Relaxed crystal structures

S4N2 (P42nm), relaxed in r2SCAN:
{"group": "P4_2nm", "cell": {"a": 11.417, "c": 3.885}, "sites": [["N", "8d", 0.0748, 0.2446, 0], ["S", "4c", 0.1145, 0.1145, 0.0582], ["S", "4c", 0.3223, 0.3223, -0.0061], ["S", "8d", 0.1464, 0.6521, 0.3349]]}

Li2O2 (P63/mmc), relaxed in HSEsol:
{"group": "P6_3/mmc", "cell": {"a": 3.09, "c": 7.522}, "sites": [["Li", "2a", 0, 0, 0], ["Li", "2c", "1/3", "2/3", 0.25], ["O", "4f", "1/3", "2/3", 0.6513]]}
